Relaxed structures: Pnma GdAlO3(110) on R-3c LaAlO3(10-11)

1 cell of GdAlO3(110) on 2 of LaAlO3(10-11), with [001] along [1-210]; the film is strained by +2.6% and +1.7% in the plane and −0.7% along its normal. The learned potential PET-MAD placed the film on the substrate, for up to three pairs of terminations. DFT then relaxed up to 6 Å on each side of the interface, with the rest of the substrate held and the rest of the film rigid, and the same atoms of each slab alone.

The interface (36 Al, 18 Gd, 18 La and 108 O atoms), relaxed in r2SCAN+rVV10:
180
Lattice="-2.6799 4.6299 0 -7.9989 -4.6299 0 0 0 53.76" pbc="T T F"
O -4.753 -2.666 7.255
La -2.863 -1.477 7.52
O -4.018 0.647 7.719
O -3.156 3.271 7.855
Al -2.894 1.679 8.726
Al -7.982 1.533 8.804
O -2.518 -0.115 9.594
O -7.948 -0.041 9.563
O -6.639 -2.395 9.715
O -1.377 2.182 9.664
O -6.629 2.299 9.72
La -2.737 4.594 9.682
La -5.338 0.006 9.758
O -4.038 2.103 10.044
Al -8.045 -1.563 10.659
Al -2.682 -1.536 10.857
O -9.414 -0.734 11.751
O -4.087 -0.658 11.761
O -6.748 -0.712 11.862
O -1.42 -0.69 11.944
La -8.067 1.508 11.939
La -2.639 1.53 11.927
O -8.031 -3.025 11.973
O -5.5 1.631 12.061
Al -5.37 -0.004 12.983
Al -2.696 4.61 12.972
O -5.355 -1.641 13.952
O -2.695 2.989 13.952
La -8.024 -1.554 14.075
La -2.685 -1.554 14.075
O -9.289 0.631 14.075
O -3.95 0.631 14.075
O -6.619 0.718 14.198
O -1.28 0.718 14.198
Al -5.35 -3.096 15.167
Al -2.69 1.534 15.167
O -6.76 -2.28 16.135
O -4.1 2.349 16.135
O -4.09 -2.194 16.258
La -5.355 -0.009 16.258
La -0.015 -0.009 16.258
O -1.431 2.436 16.258
O -8.024 0.078 16.381
O -2.685 0.078 16.381
Al -8.019 -1.551 17.35
Al -2.68 -1.551 17.35
O -8.014 -3.18 18.319
O -5.355 1.449 18.319
La -5.345 -3.094 18.442
O -6.609 -0.909 18.442
La -2.685 1.536 18.442
O -3.95 3.721 18.442
O -9.279 -0.822 18.564
O -3.939 -0.822 18.564
Al -5.35 -0.006 19.533
Al -0.01 -0.006 19.533
O -6.76 0.81 20.502
O -1.42 0.81 20.502
O -6.75 -3.733 20.625
La -8.014 -1.548 20.625
La -2.675 -1.548 20.625
O -4.09 0.897 20.625
O -5.345 -1.461 20.748
O -2.685 3.169 20.748
Al -8.019 1.539 21.721
Al -2.684 1.545 21.713
O -8.043 -0.088 22.684
O -2.731 -0.076 22.709
La -5.353 -0.012 22.814
La -0.004 -0.002 22.806
O -6.592 2.154 22.81
O -1.254 2.16 22.798
O -6.589 -2.332 22.939
O -3.928 2.328 22.91
Al -8.019 -1.54 23.908
Al -5.353 3.076 23.902
O -9.469 -0.776 24.842
O -4.124 -0.853 24.914
La -5.357 -3.087 25.015
O -6.785 -0.576 24.992
O -1.478 -0.597 25.03
La -2.68 1.538 24.961
O -7.978 -3.012 25.126
O -5.212 1.621 25.107
Al -5.344 0.005 26.087
Al -2.683 4.606 26.102
O -2.797 2.928 26.957
O -5.57 -1.568 27.125
O -9.193 0.542 27.133
Gd -5.299 3.096 27.055
La -8.044 -1.593 27.207
O -3.848 0.447 27.198
O -6.477 1.008 27.246
O -1.199 0.719 27.399
Al -5.339 -3.087 28.24
Al -2.704 1.563 28.261
O -4.28 2.35 28.999
Gd -5.284 0.086 29.16
O -6.893 -2.645 29.297
O -9.547 -1.945 29.271
O -7.635 0.029 29.349
O -4.254 -1.979 29.359
Gd -0.141 -0.015 29.419
O -2.635 0.206 29.592
Al -2.69 -1.557 30.378
Al -8.043 -1.547 30.365
O -5.433 1.307 31.118
Gd -7.933 1.56 31.255
O -3.779 3.506 31.345
O -8.452 -3.127 31.401
O -6.538 -1.166 31.494
O -9.153 -0.425 31.457
Gd -2.781 1.434 31.586
O -3.821 -0.844 31.744
Al -5.39 -0.005 32.497
Al -2.721 4.604 32.484
O -6.975 0.845 33.214
Gd -7.963 -1.472 33.38
O -1.615 0.363 33.538
O -4.242 1.156 33.485
O -7.019 -3.526 33.643
O -2.256 3.053 33.571
Gd -2.853 -1.588 33.735
O -5.363 -1.329 33.891
Al -8.063 1.511 34.622
Al -2.725 1.51 34.624
O -8.083 -0.281 35.355
Gd -10.591 -0.021 35.509
O -6.427 1.92 35.602
O -3.194 -0.031 35.676
O -3.832 2.658 35.709
O -1.205 1.865 35.76
Gd -5.486 -0.138 35.866
O -6.47 -2.454 36.033
Al -8.072 -1.586 36.758
Al -5.411 3.046 36.757
O -9.671 -0.715 37.482
Gd -2.66 1.598 37.648
O -4.311 -1.197 37.806
O -6.938 -0.405 37.753
O -4.952 1.492 37.839
O -1.716 -0.456 37.911
Gd -5.549 -3.149 38.003
O -8.059 -2.889 38.159
Al -5.421 -0.051 38.892
Al -2.76 4.581 38.891
O -2.78 2.788 39.623
Gd -5.288 3.049 39.778
O -5.89 -1.591 39.945
O -9.123 0.359 39.871
O -3.901 0.305 40.029
O -6.528 1.098 39.978
Gd -8.182 -1.698 40.135
O -1.167 0.615 40.302
Al -2.755 1.489 41.013
Al -8.111 1.479 41.053
O -4.32 2.372 41.671
Gd -5.383 -0.006 41.837
O -1.605 2.675 42.033
O -7.012 -2.746 42.087
O -4.373 -2.011 42.124
Gd -0.177 -0.077 42.204
O -7.669 -0.041 42.155
O -2.717 0.158 42.383
Al -5.446 2.999 43.041
Al -8.096 -1.589 43.329
O -5.396 1.218 43.687
Gd -7.929 1.54 44.083
O -3.839 3.362 44.086
O -8.632 -3.211 44.219
O -6.51 -1.242 44.34
O -9.282 -0.373 44.29
Gd -2.905 1.295 44.275
O -3.826 -0.989 44.524
Al -0.162 -0.072 45.099
Al -5.515 0.093 45.123
O -6.795 1.141 45.9
O -4.181 0.984 46.069
Gd -5.291 2.87 46.241
O -1.008 -0.367 46.549

The strained slab of Pnma GdAlO3(110) alone (18 Al, 18 Gd and 54 O atoms), relaxed in r2SCAN+rVV10:
90
Lattice="-2.6799 4.6299 0 -7.9989 -4.6299 0 0 0 33.6" pbc="T T F"
O -7.213 1.813 6.971
Gd -2.884 -1.437 7.273
O -4.025 0.466 7.47
O -1.397 0.355 7.621
Al -5.352 -3.091 8.428
Al -2.688 1.358 8.413
O -4.313 2.438 9.027
O -6.889 -2.726 9.242
O -1.675 2.66 9.247
O -7.614 0.051 9.329
Gd -5.303 0.126 9.288
O -4.295 -1.936 9.432
Gd -0.245 -0.067 9.445
O -2.769 0.206 9.826
Al -8.09 -1.573 10.222
Al -2.726 -1.541 10.503
O -5.452 1.327 11.178
Gd -5.335 -3.085 11.348
O -8.456 -3.13 11.401
O -3.826 3.499 11.442
O -6.563 -1.161 11.484
O -9.172 -0.455 11.473
Gd -2.78 1.48 11.682
O -3.878 -0.889 11.846
Al -5.412 -0.014 12.543
Al -0.062 -0.021 12.507
O -6.998 0.846 13.257
Gd -7.986 -1.47 13.423
O -4.265 1.157 13.528
O -1.639 0.364 13.581
O -2.279 3.054 13.614
O -7.042 -3.524 13.686
Gd -2.876 -1.587 13.778
O -5.386 -1.327 13.934
Al -5.406 -3.117 14.666
Al -2.748 1.511 14.667
O -8.107 -0.28 15.398
Gd -10.615 -0.019 15.553
O -6.45 1.921 15.646
O -3.217 -0.029 15.72
O -1.228 1.867 15.804
O -3.855 2.66 15.753
Gd -5.509 -0.136 15.909
O -6.493 -2.453 16.077
Al -8.095 -1.585 16.802
Al -2.755 -1.583 16.8
O -9.694 -0.714 17.526
Gd -2.683 1.599 17.691
O -4.335 -1.196 17.849
O -6.961 -0.403 17.797
O -4.975 1.494 17.882
Gd -5.572 -3.147 18.046
O -1.739 -0.455 17.954
O -8.082 -2.888 18.202
Al -5.444 -0.05 18.936
Al -0.103 -0.048 18.934
O -2.804 2.79 19.666
Gd -5.312 3.05 19.821
O -9.146 0.361 19.914
O -5.913 -1.59 19.988
O -6.551 1.099 20.021
O -3.924 0.306 20.072
Gd -8.205 -1.697 20.178
O -1.19 0.617 20.345
Al -5.455 -3.15 21.096
Al -2.779 1.49 21.056
O -4.343 2.373 21.715
Gd -5.406 -0.005 21.88
O -7.035 -2.744 22.13
O -1.628 2.676 22.076
O -4.396 -2.01 22.167
Gd -0.201 -0.075 22.247
O -7.692 -0.04 22.199
O -2.74 0.159 22.427
Al -5.469 3.001 23.084
Al -8.12 -1.587 23.372
O -5.42 1.22 23.73
Gd -7.953 1.541 24.126
O -3.862 3.364 24.129
O -8.656 -3.209 24.262
O -9.305 -0.371 24.333
Gd -2.928 1.297 24.318
O -6.533 -1.241 24.384
O -3.849 -0.987 24.567
Al -0.185 -0.071 25.142
Al -5.538 0.095 25.166
O -6.819 1.142 25.943
O -4.204 0.985 26.112
Gd -5.314 2.872 26.284
O -1.031 -0.366 26.592

The interface (36 Al, 18 Gd, 18 La and 108 O atoms), relaxed in r2SCAN+rVV10:
180
Lattice="-2.6799 4.6299 0 -7.9989 -4.6299 0 0 0 53.76" pbc="T T F"
O -4.789 -2.456 7.283
La -5.359 2.953 7.517
O -4.066 1.019 7.625
O -1.353 0.257 7.777
Al -2.611 1.28 8.656
Al -5.303 -3.054 8.787
O -8.142 -0.026 9.489
O -6.57 -2.244 9.714
La -0.034 -0.005 9.665
O -6.543 2.113 9.732
O -1.362 2.174 9.67
O -3.908 2.468 9.727
O -2.909 -0.06 9.813
La -5.304 -0.007 9.755
Al -8.044 -1.533 10.639
Al -5.334 3.061 10.832
O -4.108 -0.907 11.846
O -9.399 -0.793 11.779
O -6.765 -0.633 11.819
O -7.96 -3.048 11.906
O -1.423 -0.66 11.911
La -8.059 1.513 11.921
O -5.233 1.535 11.929
La -2.653 1.562 11.857
Al -2.69 4.606 12.946
Al -5.338 -0.035 12.958
O -5.355 -1.641 13.924
O -2.695 2.989 13.924
La -8.024 -1.554 14.047
La -2.685 -1.554 14.047
O -9.289 0.631 14.047
O -3.95 0.631 14.047
O -6.619 0.718 14.17
O -1.28 0.718 14.17
Al -5.35 -3.096 15.139
Al -2.69 1.534 15.139
O -6.76 -2.28 16.108
O -4.1 2.349 16.108
O -4.09 -2.194 16.23
La -5.355 -0.009 16.23
La -0.015 -0.009 16.23
O -1.431 2.436 16.23
O -8.024 0.078 16.353
O -2.685 0.078 16.353
Al -8.019 -1.551 17.322
Al -2.68 -1.551 17.322
O -8.014 -3.18 18.291
O -5.355 1.449 18.291
La -5.345 -3.094 18.414
O -6.609 -0.909 18.414
La -2.685 1.536 18.414
O -3.95 3.721 18.414
O -9.279 -0.822 18.537
O -3.939 -0.822 18.537
Al -5.35 -0.006 19.505
Al -0.01 -0.006 19.505
O -6.76 0.81 20.474
O -1.42 0.81 20.474
O -6.75 -3.733 20.597
La -8.014 -1.548 20.597
La -2.675 -1.548 20.597
O -4.09 0.897 20.597
O -5.345 -1.461 20.72
O -2.685 3.169 20.72
Al -5.347 -3.071 21.692
Al -2.686 1.554 21.687
O -7.953 -0.036 22.741
O -2.584 -0.047 22.721
O -6.668 -2.392 22.829
O -9.337 -2.315 22.77
O -3.999 -2.314 22.781
La -10.67 0.003 22.792
La -5.343 -0.004 22.794
O -4.021 2.209 22.848
Al -7.99 -1.572 23.877
Al -5.341 3.067 23.874
O -8.104 -3.125 24.92
La -2.663 1.552 24.942
O -6.589 -0.89 24.962
O -9.295 -0.722 24.993
O -3.913 -0.614 24.963
La -8.021 1.534 24.978
O -5.521 1.565 25.01
O -3.956 3.707 25
Al -5.341 0.013 26.062
Al -0.019 0.024 26.077
Gd -2.613 -1.508 27.019
O -1.518 0.699 26.979
O -6.76 -3.635 27.105
La -8.058 -1.56 27.168
O -4.988 -1.527 27.153
O -6.792 0.522 27.162
O -4.188 1.053 27.174
O -2.612 3.2 27.318
Al -7.998 1.523 28.21
Al -2.658 1.494 28.238
O -2.79 -0.248 28.99
Gd -5.23 0.001 29.125
O -9.114 -2.677 29.243
O -6.45 -1.994 29.289
O -8.415 -0.023 29.285
O -6.509 1.927 29.333
Gd -2.756 4.515 29.381
O -3.803 2.267 29.544
Al -8.022 -1.571 30.332
Al -2.686 -1.554 30.35
O -4.249 -0.742 31.094
Gd -5.271 -3.028 31.222
O -1.513 -0.391 31.312
O -7.595 -3.098 31.415
O -9.593 -1.149 31.375
O -6.938 -0.461 31.46
Gd -2.814 1.505 31.551
O -5.298 1.735 31.708
Al -2.714 4.604 32.45
Al -5.359 -0.045 32.465
O -5.413 -1.841 33.181
Gd -7.914 -1.544 33.347
O -3.782 0.374 33.452
O -1.148 1.152 33.538
O -3.162 3.047 33.505
O -9.225 0.298 33.61
Gd -5.47 2.946 33.702
O -6.495 0.64 33.858
Al -8.057 1.514 34.589
Al -2.72 1.514 34.591
O -6.942 -2.241 35.322
Gd -7.965 -4.545 35.476
O -4.208 -1.901 35.569
O -4.289 1.874 35.643
O -2.275 -0.018 35.676
O -1.654 2.654 35.727
Gd -5.524 -0.06 35.833
O -8.022 0.241 36
Al -8.067 -1.581 36.725
Al -5.406 3.049 36.724
O -8.109 -3.401 37.449
Gd -2.611 1.526 37.615
O -6.478 -1.186 37.72
O -3.844 -0.409 37.806
O -5.857 1.486 37.773
O -3.922 3.367 37.878
Gd -8.166 1.385 37.97
O -9.191 -0.92 38.126
Al -5.416 -0.047 38.859
Al -2.754 4.583 38.858
O -1.639 0.829 39.59
Gd -2.662 -1.476 39.745
O -6.904 -3.462 39.837
O -4.971 -1.579 39.945
O -6.985 0.314 39.912
O -4.35 1.094 39.996
Gd -8.22 -1.621 40.101
O -2.719 3.31 40.269
Al -5.429 -3.142 41.02
Al -2.753 1.498 40.98
O -2.767 -0.299 41.638
Gd -5.358 -0.036 41.804
O -1.152 1.904 42
O -6.527 -2.001 42.122
O -8.545 -0.084 42.053
O -6.593 1.838 42.091
Gd -2.827 4.513 42.171
O -3.888 2.193 42.35
Al -2.783 -1.588 43.008
Al -8.082 -1.601 43.296
O -4.303 -0.658 43.654
Gd -5.286 -3.015 44.05
O -1.668 -0.375 44.053
O -9.756 -1.258 44.186
Gd -2.995 1.464 44.242
O -7.618 -3.234 44.257
O -6.991 -0.398 44.307
O -5.434 1.803 44.491
Al -5.338 -0.2 45.09
Al -2.815 4.524 45.066
O -5.067 -1.833 45.867
O -3.901 0.513 46.036
Gd -2.818 -1.389 46.208
O -3.492 3.937 46.516

The interface (36 Al, 18 Gd, 18 La and 108 O atoms), relaxed in r2SCAN+rVV10:
180
Lattice="-2.6799 4.6299 0 -7.9989 -4.6299 0 0 0 53.76" pbc="T T F"
O -4.789 -2.456 7.366
La -5.359 2.953 7.6
O -4.066 1.019 7.707
O -1.353 0.257 7.86
Al -2.611 1.28 8.739
Al -5.303 -3.054 8.87
O -8.142 -0.026 9.572
La -0.034 -0.005 9.748
O -6.57 -2.244 9.796
La -5.304 -0.007 9.837
O -6.543 2.113 9.815
O -1.362 2.174 9.752
O -3.908 2.468 9.809
O -2.909 -0.06 9.896
Al -8.044 -1.533 10.721
Al -5.334 3.061 10.914
O -4.108 -0.907 11.928
O -9.399 -0.793 11.861
O -6.765 -0.633 11.901
La -2.653 1.562 11.939
O -7.96 -3.048 11.988
O -1.423 -0.66 11.993
La -8.059 1.513 12.003
O -5.233 1.535 12.011
Al -5.338 -0.035 13.04
Al -2.69 4.606 13.029
O -5.355 -1.641 14.007
O -2.695 2.989 14.007
La -8.024 -1.554 14.129
La -2.685 -1.554 14.129
O -9.289 0.631 14.129
O -3.95 0.631 14.129
O -6.619 0.718 14.252
O -1.28 0.718 14.252
Al -5.35 -3.096 15.221
Al -2.69 1.534 15.221
O -6.76 -2.28 16.19
O -4.1 2.349 16.19
O -4.09 -2.194 16.313
La -5.355 -0.009 16.313
La -0.015 -0.009 16.313
O -1.431 2.436 16.313
O -8.024 0.078 16.435
O -2.685 0.078 16.435
Al -8.019 -1.551 17.404
Al -2.68 -1.551 17.404
O -8.014 -3.18 18.373
O -5.355 1.449 18.373
La -5.345 -3.094 18.496
O -6.609 -0.909 18.496
La -2.685 1.536 18.496
O -3.95 3.721 18.496
O -9.279 -0.822 18.619
O -3.939 -0.822 18.619
Al -5.35 -0.006 19.587
Al -0.01 -0.006 19.587
O -6.76 0.81 20.556
O -1.42 0.81 20.556
O -6.75 -3.733 20.679
La -8.014 -1.548 20.679
La -2.675 -1.548 20.679
O -4.09 0.897 20.679
O -5.345 -1.461 20.802
O -2.685 3.169 20.802
Al -8.015 1.538 21.79
Al -2.673 1.54 21.794
O -7.915 -0.099 22.734
O -2.573 -0.103 22.729
La -8 -4.623 22.834
O -9.292 -2.375 22.845
La -5.341 0.006 22.827
O -6.638 2.249 22.867
O -6.626 -2.45 23.001
O -3.962 2.189 23.031
Al -8.004 -1.552 23.928
Al -2.674 -1.532 23.962
O -9.333 -0.601 24.912
O -4.022 -0.548 24.881
O -6.66 -0.806 25.043
O -8.177 -3.021 25.137
O -1.391 -0.771 25.108
La -5.3 -3.063 25.154
La -2.697 1.551 25.18
O -5.539 1.682 25.206
Al -5.329 0.03 26.031
Al -0.004 0.006 26.031
O -2.485 3.122 27.116
La -7.968 -1.613 27.201
O -4.962 -1.513 27.191
O -6.774 -3.783 27.273
O -6.682 0.436 27.344
O -4.164 0.932 27.261
Gd -5.202 3.039 27.321
O -1.337 0.517 27.447
Al -5.216 -0.095 28.474
Al -2.603 4.453 28.514
Gd -7.963 1.358 29.142
O -9.042 -0.858 29.227
O -3.666 -0.57 29.384
Gd -2.472 1.426 29.413
O -3.772 3.322 29.382
O -6.34 -1.232 29.486
O -5.653 1.405 29.502
O -8.034 -3.366 29.694
Al -7.934 -1.614 30.545
Al -5.241 2.98 30.504
O -7.831 0.175 31.225
Gd -5.364 -0.106 31.43
O -2.146 -0.055 31.509
O -1.521 2.581 31.483
O -4.069 -1.989 31.636
O -4.152 1.864 31.603
Gd -10.506 0.022 31.732
O -6.805 -2.33 31.883
Al -7.901 1.465 32.609
Al -2.571 1.477 32.591
O -6.318 0.609 33.345
Gd -5.33 2.926 33.511
O -9.051 0.298 33.616
O -0.999 1.091 33.669
O -3.038 3.032 33.702
O -3.594 0.35 33.774
Gd -7.761 -1.587 33.866
O -5.251 -1.847 34.022
Al -10.569 -0.055 34.755
Al -5.23 -0.057 34.754
O -5.21 1.736 35.486
Gd -2.702 1.475 35.64
O -6.866 -0.465 35.733
O -7.42 -3.145 35.807
O -9.462 -1.204 35.84
O -1.41 -0.411 35.892
Gd -7.807 1.592 35.997
O -4.143 -0.721 36.165
Al -7.882 -1.591 36.888
Al -5.222 3.04 36.889
O -3.623 2.17 37.613
Gd -2.634 4.486 37.779
O -6.302 -1.978 37.937
O -6.356 1.859 37.884
O -8.897 -2.719 38.042
O -8.341 -0.038 37.97
Gd -5.065 -0.027 38.134
O -2.555 -0.286 38.29
Al -7.873 1.505 39.023
Al -2.534 1.504 39.022
O -2.514 3.296 39.754
Gd -8.005 -1.594 39.909
O -4.17 1.095 40.002
O -4.724 -1.585 40.076
O -6.766 0.357 40.109
O -6.713 -3.481 40.16
Gd -5.111 3.153 40.266
O -1.448 0.839 40.433
Al -10.533 -0.034 41.151
Al -5.166 -0.022 41.205
O -8.918 -0.895 41.882
Gd -7.96 1.382 41.965
O -3.542 -0.353 42.12
O -3.669 3.407 42.091
O -5.692 1.536 42.249
O -6.173 -1.163 42.399
Gd -2.329 1.563 42.388
O -7.826 -3.359 42.556
Al -5.186 3.158 43.211
Al -7.771 -1.613 43.365
O -7.753 0.212 44.033
O -9.41 -2.012 44.266
Gd -5.344 0.136 44.348
O -1.953 0.068 44.259
O -4.131 1.98 44.266
O -4.037 -1.658 44.37
Gd -10.377 0.044 44.513
O -6.684 -2.429 44.85
Al -7.705 1.659 45.107
Al -2.674 1.756 45.376
Gd -2.495 -1.41 46.187
O -6.395 1.233 46.164
O -2.998 3.363 46.199
O -3.339 0.515 46.438

The strained slab of Pnma GdAlO3(110) alone (18 Al, 18 Gd and 54 O atoms), relaxed in r2SCAN+rVV10:
90
Lattice="-2.6799 4.6299 0 -7.9989 -4.6299 0 0 0 33.6" pbc="T T F"
O -4.238 0.973 7.34
O -4.748 -1.86 7.474
O -1.307 0.213 7.466
Gd -5.227 2.905 7.456
Al -5.052 -0.267 8.326
Al -2.708 4.463 8.564
O -9.071 -0.731 8.865
Gd -8.029 1.442 9.223
Gd -2.439 1.331 9.292
O -6.349 -1.132 9.4
O -3.618 -0.568 9.435
O -5.739 1.37 9.395
O -3.707 3.192 9.357
O -8.002 -3.35 9.614
Al -7.975 -1.57 10.311
Al -5.23 2.92 10.471
O -7.901 0.129 11.162
Gd -5.4 -0.132 11.318
O -1.547 2.58 11.306
O -4.088 -2.03 11.549
O -2.102 -0.094 11.458
O -4.183 1.819 11.552
Gd -10.484 0.04 11.69
O -6.793 -2.327 11.765
Al -7.901 1.458 12.543
Al -2.574 1.465 12.486
O -6.309 0.609 13.262
Gd -5.321 2.925 13.428
O -9.042 0.298 13.534
O -0.99 1.091 13.586
O -3.029 3.031 13.619
O -3.585 0.349 13.691
Gd -7.751 -1.588 13.784
O -5.241 -1.848 13.939
Al -10.559 -0.056 14.673
Al -5.221 -0.058 14.671
O -5.2 1.735 15.403
Gd -2.692 1.474 15.558
O -7.41 -3.146 15.725
O -6.857 -0.466 15.651
O -9.452 -1.205 15.758
O -1.4 -0.412 15.809
Gd -7.798 1.592 15.915
O -4.134 -0.722 16.082
Al -7.872 -1.592 16.806
Al -5.212 3.04 16.807
O -3.613 2.169 17.531
Gd -2.625 4.486 17.697
O -6.346 1.858 17.802
O -6.293 -1.979 17.855
O -8.332 -0.039 17.888
O -8.888 -2.72 17.96
Gd -5.055 -0.028 18.052
O -2.545 -0.287 18.207
Al -7.863 1.504 18.941
Al -2.525 1.503 18.939
O -2.505 3.295 19.672
Gd -7.995 -1.595 19.826
O -4.161 1.094 19.919
O -4.714 -1.585 19.993
O -6.756 0.356 20.026
O -6.703 -3.481 20.077
Gd -5.102 3.152 20.183
O -1.438 0.838 20.35
Al -10.524 -0.035 21.069
Al -5.157 -0.023 21.122
O -8.908 -0.896 21.8
Gd -7.95 1.381 21.883
O -3.533 -0.354 22.037
O -3.66 3.406 22.008
O -5.683 1.535 22.166
O -6.164 -1.163 22.317
Gd -2.32 1.562 22.305
O -7.817 -3.359 22.474
Al -5.177 3.157 23.128
Al -7.761 -1.614 23.282
O -7.744 0.211 23.951
O -9.4 -2.013 24.184
O -1.944 0.068 24.176
O -4.122 1.979 24.184
O -4.027 -1.659 24.287
Gd -5.334 0.135 24.266
Gd -10.368 0.043 24.431
O -6.674 -2.43 24.767
Al -7.696 1.659 25.025
Al -2.664 1.755 25.293
Gd -2.486 -1.411 26.105
O -6.385 1.232 26.082
O -2.989 3.363 26.116
O -3.33 0.515 26.355
